Relaxed structures from a DFT study of Y on Ti's site in TiSi2 (Fddd)

They can include metastable forms and reference structures, such as a clean host or a free molecule. Learned potentials proposed many of the starting structures, and made any amorphous part.

A periodic cell (Si64Ti31Y), relaxed in PBEsol:
96
Lattice="0 8.1787 -8.4994 0 -8.1787 -8.4994 -9.5211 8.1787 0" pbc="T T T"
Si -1.191 -0.69 -14.876
Ti -1.191 2.047 -14.876
Si -3.575 3.381 -14.878
Si -5.944 4.806 -14.879
Ti -8.328 6.158 -14.876
Si -8.328 8.891 -14.878
Si -2.376 -1.332 -12.75
Si -2.38 1.342 -12.765
Si -4.765 2.758 -12.76
Si -0.003 2.751 -12.765
Ti -2.388 4.084 -12.759
Si -9.511 5.434 -12.757
Ti -9.515 8.187 -12.76
Si -7.138 9.514 -12.761
Ti -4.754 -0.002 -12.747
Ti -7.129 4.103 -12.743
Si -4.762 5.423 -12.75
Si -7.142 6.849 -12.75
Ti -4.774 8.169 -12.743
Si -1.197 0.712 -10.653
Ti -3.585 2.038 -10.659
Si -1.185 3.381 -10.652
Ti -8.319 10.234 -10.659
Si -1.197 -4.797 -10.599
Ti -1.186 -2.043 -10.626
Si -3.568 -0.711 -10.626
Si -5.952 0.701 -10.626
Ti -8.319 2.038 -10.593
Si -5.952 3.371 -10.626
Si -8.333 4.795 -10.618
Si -3.571 4.795 -10.635
Ti -5.952 6.136 -10.626
Ti -1.196 6.135 -10.626
Si -8.333 7.477 -10.634
Si -3.571 7.477 -10.617
Si -5.952 8.9 -10.626
Si -8.336 12.983 -10.626
Si -2.428 2.792 -8.603
Si -9.475 9.48 -8.604
Si -0.003 -6.836 -8.487
Si -2.38 -5.428 -8.486
Ti -4.754 -4.083 -8.504
Si -2.376 -2.754 -8.502
Si -4.762 -1.33 -8.498
Ti -7.149 -0.003 -8.504
Ti -2.383 -0.006 -8.513
Si -4.771 1.35 -8.512
Si -7.138 2.758 -8.492
Ti -9.515 4.084 -8.492
Ti -4.774 4.103 -8.509
Ti 0.001 4.098 -8.513
Si -7.142 5.423 -8.502
Si -2.393 5.433 -8.495
Si -9.511 6.838 -8.496
Si -4.762 6.849 -8.502
Si -0.006 6.847 -8.501
Ti -7.129 8.169 -8.509
Ti -2.388 8.188 -8.492
Si -4.765 9.514 -8.492
Si -7.133 10.921 -8.512
Si -7.142 13.601 -8.498
Si -1.191 -3.396 -6.376
Ti -3.575 -2.065 -6.376
Si -1.191 -0.814 -6.376
Si -5.959 -0.712 -6.379
Si -3.649 0.659 -6.389
Ti -5.961 2.047 -6.376
Y -1.191 2.046 -6.376
Si -8.328 3.381 -6.374
Si -3.649 3.433 -6.364
Si -5.959 4.805 -6.373
Si -1.191 4.907 -6.376
Ti -8.328 6.114 -6.376
Ti -3.575 6.158 -6.376
Si -5.944 7.466 -6.373
Si -8.254 8.838 -6.364
Si -3.575 8.892 -6.374
Ti -5.943 10.226 -6.376
Si -8.254 11.612 -6.389
Si -0.006 -2.754 -4.251
Si -2.393 -1.341 -4.257
Si -4.762 5.423 -4.254
Si -7.141 6.849 -4.254
Ti 0.001 -0.006 -4.239
Si -4.771 2.743 -4.24
Ti -7.149 4.095 -4.248
Ti -2.383 4.099 -4.24
Si -7.133 9.529 -4.24
Si -2.428 1.301 -4.149
Si -9.475 10.971 -4.149
Si -1.185 0.712 -2.1
Ti -3.584 2.055 -2.094
Si -5.952 3.392 -2.126
Si -3.568 4.804 -2.126
Ti -5.952 6.136 -2.126
Si -8.336 7.467 -2.126
